Relaxed point defects in Mg4TeSe3 (R3m)

Each is one defect in a periodic cell, named by the atoms that it adds and removes. Nearby atoms may have rearranged, and its site needn't be the most stable one. Unless it was free, the lattice is the bulk crystal's, which may come from another functional.

Mg in place of one Te atom (Mg29Se21Te6, charge -2), relaxed in r2SCAN+rVV10:
56
Lattice="-10.6958 -3.7051 0 -8.5567 7.4103 0 -2.1392 -1.235 -14.0078" pbc="T T T"
Mg -12.936 3.452 -13.991
Mg -10.61 5.483 -13.755
Mg -6.534 -1.939 -13.711
Se -14.958 -1.232 -11.522
Se -10.722 -1.17 -11.486
Se -17.082 2.505 -11.503
Se -8.55 2.504 -11.488
Se -12.814 2.499 -11.435
Se -6.508 -1.121 -11.228
Se -10.59 6.244 -11.248
Mg -17.085 0.026 -10.739
Mg -4.263 0.016 -10.68
Mg -12.86 0.064 -10.693
Mg -14.93 3.747 -10.735
Mg -10.712 3.73 -10.669
Mg -10.601 -3.625 -10.648
Mg -8.64 0.094 -10.575
Se -6.395 3.699 -8.154
Se -10.643 -3.679 -8.076
Se -12.841 0.031 -8.12
Se -4.279 0.015 -8.083
Se -14.996 3.688 -8.12
Se -10.688 3.694 -8.073
Se -8.598 0.032 -8.001
Mg -12.814 -2.438 -7.341
Mg -14.975 1.234 -7.273
Mg -6.413 1.252 -7.268
Mg -12.858 4.927 -7.329
Mg -8.531 4.939 -7.327
Mg -8.528 -2.46 -7.245
Mg -10.734 1.25 -7.204
Se -12.81 -2.473 -4.819
Se -12.9 4.85 -4.782
Se -8.524 4.871 -4.782
Se -8.547 -2.524 -4.688
Se -14.978 1.15 -4.699
Se -6.425 1.22 -4.692
Se -10.703 1.185 -4.645
Mg -10.702 -1.309 -3.852
Mg -6.403 -1.264 -3.896
Mg -17.127 2.403 -3.873
Mg -4.229 2.371 -3.874
Mg -10.724 6.055 -3.869
Mg -12.865 2.422 -3.843
Mg -8.568 2.455 -3.82
Mg -2.14 -0.18 -1.381
Te -6.722 -1.114 -1.164
Te -10.743 -1.613 -1.059
Te -4.159 2.038 -1.057
Te -16.821 2.306 -1.119
Te -12.63 2.49 -1.104
Te -8.783 2.738 -1.056
Mg -12.823 -0.053 -0.119
Mg -8.854 0.169 -0.075
Mg -6.343 3.491 -0.071
Mg -14.762 3.824 -0.09

Mg in place of one Te atom (Mg29Se21Te6, charge +1, atomic moments summing to 0.3 μB), relaxed in r2SCAN+rVV10:
56
Lattice="-10.6958 -3.7051 0 -8.5567 7.4103 0 -2.1392 -1.235 -14.0078" pbc="T T T"
Mg -10.709 -1.258 -13.97
Mg -14.882 -1.139 -13.97
Mg -8.535 2.315 -13.968
Mg -17.261 2.5 -13.993
Mg -12.863 3.044 -13.964
Mg -5.922 -1.481 -13.942
Se -14.926 -1.255 -11.384
Se -10.696 -1.26 -11.378
Se -6.383 -1.225 -11.355
Se -17.167 2.45 -11.399
Se -12.836 2.539 -11.378
Se -8.575 2.454 -11.371
Se -10.711 6.156 -11.42
Mg -17.091 -0.035 -10.669
Mg -12.813 0.061 -10.678
Mg -10.745 -3.733 -10.595
Mg -8.546 -0.018 -10.605
Mg -4.238 -0.027 -10.558
Mg -15.018 3.705 -10.646
Mg -10.697 3.739 -10.561
Se -12.785 0.201 -8.081
Se -6.276 3.563 -8.073
Se -15.176 3.653 -8.056
Se -8.559 -0.002 -8.004
Se -10.827 -3.771 -7.918
Se -4.154 -0.08 -7.892
Se -10.686 3.852 -7.897
Mg -12.831 -2.165 -7.268
Mg -13.093 4.786 -7.251
Mg -8.296 4.799 -7.259
Mg -8.664 -2.448 -7.151
Mg -14.972 1.235 -7.173
Mg -10.629 1.315 -7.158
Mg -6.387 1.138 -7.147
Mg -10.7 6.184 -6.015
Se -12.824 -2.582 -4.679
Se -12.728 5.012 -4.659
Se -8.662 5.008 -4.672
Se -8.505 -2.466 -4.597
Se -14.962 1.239 -4.604
Se -10.715 1.207 -4.605
Se -6.439 1.285 -4.592
Mg -10.67 -1.274 -3.798
Mg -6.377 -1.182 -3.773
Mg -17.125 2.475 -3.797
Mg -12.813 2.495 -3.775
Mg -8.612 2.491 -3.774
Mg -4.263 2.459 -3.787
Mg -10.661 6.211 -2.853
Te -10.716 -1.412 -1.029
Te -6.258 -1.136 -0.996
Te -4.136 2.35 -1.009
Te -17.283 2.38 -1.027
Te -8.744 2.555 -0.997
Te -12.789 2.654 -0.996
Mg -9.016 7.111 -0.002

Mg in place of one Te atom (Mg29Se21Te6, charge -1, atomic moments summing to 0.3 μB), relaxed in r2SCAN+rVV10:
56
Lattice="-10.6958 -3.7051 0 -8.5567 7.4103 0 -2.1392 -1.235 -14.0078" pbc="T T T"
Mg -10.679 5.692 -13.781
Mg -6.382 -1.749 -13.67
Se -14.958 -1.239 -11.517
Se -10.738 -1.197 -11.466
Se -17.085 2.482 -11.486
Se -12.838 2.535 -11.515
Se -8.559 2.458 -11.471
Se -10.617 6.193 -11.272
Se -6.505 -1.189 -11.188
Mg -17.093 -0.005 -10.721
Mg -4.269 0.007 -10.665
Mg -12.866 0.093 -10.713
Mg -10.618 -3.657 -10.641
Mg -8.65 0.047 -10.551
Mg -14.945 3.692 -10.62
Mg -10.718 3.681 -10.637
Se -10.65 -3.699 -8.076
Se -12.838 0.043 -8.139
Se -4.275 0.006 -8.083
Se -14.998 3.664 -8.05
Se -10.692 3.678 -8.065
Se -6.384 3.669 -8.145
Se -8.598 0.009 -7.982
Mg -12.815 -2.429 -7.375
Mg -8.519 4.913 -7.357
Mg -6.414 1.228 -7.254
Mg -12.852 4.924 -7.323
Mg -8.541 -2.476 -7.218
Mg -14.973 1.204 -7.247
Mg -10.733 1.237 -7.195
Se -12.81 -2.471 -4.841
Se -8.488 4.841 -4.812
Se -12.875 4.86 -4.777
Se -14.968 1.161 -4.67
Se -6.415 1.196 -4.673
Se -8.532 -2.524 -4.649
Se -10.707 1.186 -4.632
Mg -10.661 6.033 -3.988
Mg -10.701 -1.31 -3.902
Mg -6.375 -1.275 -3.864
Mg -17.126 2.4 -3.881
Mg -4.235 2.382 -3.909
Mg -12.854 2.442 -3.85
Mg -8.554 2.438 -3.843
Mg -2.17 -0.072 -1.584
Te -10.759 -1.543 -1.082
Te -6.568 -1.124 -1.085
Te -4.135 2.145 -1.076
Te -16.976 2.283 -1.1
Te -12.683 2.617 -1.09
Te -8.791 2.669 -1.067
Mg -12.801 0.058 -0.093
Mg -14.931 3.753 -0.064
Mg -10.766 4.668 -0.108
Mg -8.764 0.11 -0.037
Mg -6.384 3.458 -0.041

One interstitial Mg atom (Mg65Se48Te16, charge +2), relaxed in r2SCAN+rVV10:
129
Lattice="-17.1134 0 0 -8.5567 -14.8206 0 -8.5567 4.9402 14.0078" pbc="T T T"
Mg -23.527 -11.119 0.032
Mg -19.258 -11.118 0.032
Mg -14.977 -11.087 0.033
Mg -10.697 -11.09 0.033
Mg -17.094 -7.42 0.033
Mg -12.836 -7.409 0.025
Mg -8.579 -7.425 0.033
Mg -14.954 -3.716 0.033
Mg -10.718 -3.717 0.032
Mg -12.837 0.006 0.031
Mg -25.524 -14.733 0.106
Mg -17.264 -14.734 0.104
Mg -12.843 -14.704 0.076
Mg -21.392 -7.585 0.106
Mg -19.156 -3.757 0.075
Mg -6.515 -3.766 0.075
Se -23.531 -11.116 2.596
Se -19.254 -11.116 2.595
Se -14.972 -11.111 2.585
Se -10.701 -11.111 2.585
Se -21.392 -7.411 2.627
Se -17.109 -7.408 2.585
Se -12.836 -7.41 2.583
Se -8.562 -7.41 2.585
Se -19.257 -3.702 2.59
Se -14.973 -3.709 2.585
Se -10.698 -3.71 2.585
Se -6.415 -3.704 2.59
Se -17.115 0.001 2.627
Se -12.836 0.002 2.595
Se -8.558 0 2.625
Se -4.281 -0.003 2.591
Mg -23.514 -13.576 3.414
Mg -19.271 -13.576 3.414
Mg -14.974 -13.564 3.395
Mg -10.701 -13.564 3.394
Mg -21.392 -9.901 3.414
Mg -17.11 -9.877 3.382
Mg -12.836 -9.871 3.386
Mg -8.562 -9.878 3.383
Mg -19.233 -6.182 3.393
Mg -14.967 -6.179 3.386
Mg -10.704 -6.18 3.386
Mg -6.438 -6.184 3.394
Mg -17.097 -2.482 3.395
Mg -12.835 -2.474 3.382
Mg -8.574 -2.483 3.393
Mg -4.28 -2.47 3.394
Se -12.836 -9.878 5.95
Se -23.534 -6.163 5.949
Se -19.251 -6.161 5.948
Se -14.973 -6.175 5.949
Se -10.698 -6.176 5.949
Se -21.393 -2.469 5.942
Se -17.123 -2.476 5.949
Se -8.549 -2.477 5.948
Se -19.266 1.232 5.949
Se -6.409 1.233 5.949
Se -25.678 -9.876 5.95
Se -21.392 -9.882 5.995
Se -17.108 -9.875 5.95
Se -12.835 -2.477 5.95
Se -14.973 1.237 5.995
Se -10.699 1.237 5.994
Mg -25.699 -12.343 6.72
Mg -21.392 -12.35 6.704
Mg -17.088 -12.342 6.722
Mg -23.552 -8.625 6.72
Mg -19.233 -8.623 6.72
Mg -14.965 -8.639 6.747
Mg -10.707 -8.639 6.747
Mg -12.836 -4.951 6.746
Mg -21.393 -4.935 6.744
Mg -8.568 -4.945 6.75
Mg -14.982 -1.261 6.721
Mg -10.689 -1.261 6.72
Mg -19.258 -1.237 6.744
Mg -6.415 -1.236 6.743
Mg -12.837 -12.338 6.751
Mg -17.104 -4.945 6.751
Se -27.817 -8.641 9.318
Se -23.544 -8.594 9.3
Se -19.243 -8.59 9.299
Se -14.969 -8.64 9.319
Se -25.667 -4.937 9.319
Se -21.394 -4.926 9.309
Se -17.118 -4.935 9.32
Se -12.835 -4.947 9.318
Se -15.013 -1.269 9.301
Se -10.657 -1.269 9.3
Se -23.522 -1.239 9.309
Se -19.265 -1.24 9.31
Se -21.394 2.467 9.32
Se -17.165 2.454 9.3
Se -8.509 2.457 9.301
Se -12.836 2.471 9.415
Mg -23.704 -11.017 9.999
Mg -19.084 -11.012 10
Mg -12.834 -0.196 9.999
Mg -27.847 -11.096 10.109
Mg -14.94 -11.094 10.11
Mg -25.707 -7.388 10.108
Mg -21.394 -7.372 10.091
Mg -17.079 -7.386 10.109
Mg -12.836 -7.409 10.122
Mg -23.531 -3.702 10.11
Mg -19.256 -3.703 10.111
Mg -14.976 -3.746 10.109
Mg -10.695 -3.746 10.108
Mg -21.393 -0.001 10.111
Mg -17.146 -0.019 10.092
Mg -8.526 -0.016 10.091
Mg -12.837 2.468 11.967
Te -29.949 -7.409 12.903
Te -25.656 -7.398 12.894
Te -21.394 -7.374 12.869
Te -17.129 -7.398 12.894
Te -27.792 -3.698 12.894
Te -23.528 -3.698 12.888
Te -19.259 -3.702 12.888
Te -14.992 -3.698 12.894
Te -12.833 -0.07 12.893
Te -25.644 -0.013 12.869
Te -21.393 -0.004 12.889
Te -17.143 -0.018 12.87
Te -23.531 3.689 12.895
Te -19.257 3.688 12.894
Te -15.035 3.736 12.893
Te -10.643 3.745 12.893
